Relaxed crystal structures

Tl2PdBr4 (P4/mmm), relaxed in r2SCAN+rVV10:
{"group": "P4/mmm", "cell": {"a": 7.396, "c": 4.259}, "sites": [["Tl", "2e", 0, 0.5, 0.5], ["Pd", "1a", 0, 0, 0], ["Br", "4j", 0.2346, 0.2346, 0]]}

K2PdBr4 (P4/mmm), relaxed in r2SCAN+rVV10:
{"group": "P4/mmm", "cell": {"a": 7.354, "c": 4.213}, "sites": [["K", "2e", 0, 0.5, 0.5], ["Pd", "1a", 0, 0, 0], ["Br", "4j", 0.2361, 0.2361, 0]]}

K2PdI4 (P4/mmm), relaxed in PBEsol:
{"group": "P4/mmm", "cell": {"a": 7.902, "c": 4.575}, "sites": [["K", "2e", 0, 0.5, 0.5], ["Pd", "1a", 0, 0, 0], ["I", "4j", 0.2336, 0.2336, 0]]}

Na2PdI4 (P4/mmm), relaxed in r2SCAN+rVV10:
{"group": "P4/mmm", "cell": {"a": 7.711, "c": 4.169}, "sites": [["Na", "2e", 0, 0.5, 0.5], ["Pd", "1a", 0, 0, 0], ["I", "4j", 0.2407, 0.2407, 0]]}

Ac2PdTe4 (P4/mmm), relaxed in r2SCAN+rVV10:
{"group": "P4/mmm", "cell": {"a": 7.593, "c": 4.282}, "sites": [["Ac", "2e", 0, 0.5, 0.5], ["Pd", "1a", 0, 0, 0], ["Te", "4j", 0.2452, 0.2452, 0]]}

Rb4PdBr2 (P4/mmm), relaxed in r2SCAN+rVV10:
{"group": "P4/mmm", "cell": {"a": 8.498, "c": 3.837}, "sites": [["Br", "2e", 0, 0.5, 0.5], ["Pd", "1a", 0, 0, 0], ["Rb", "4j", 0.2499, 0.2499, 0]]}

Ba2PdI4 (P4/mmm), relaxed in r2SCAN+rVV10:
{"group": "P4/mmm", "cell": {"a": 7.967, "c": 4.353}, "sites": [["Ba", "2e", 0, 0.5, 0.5], ["Pd", "1a", 0, 0, 0], ["I", "4j", 0.2521, 0.2521, 0]]}
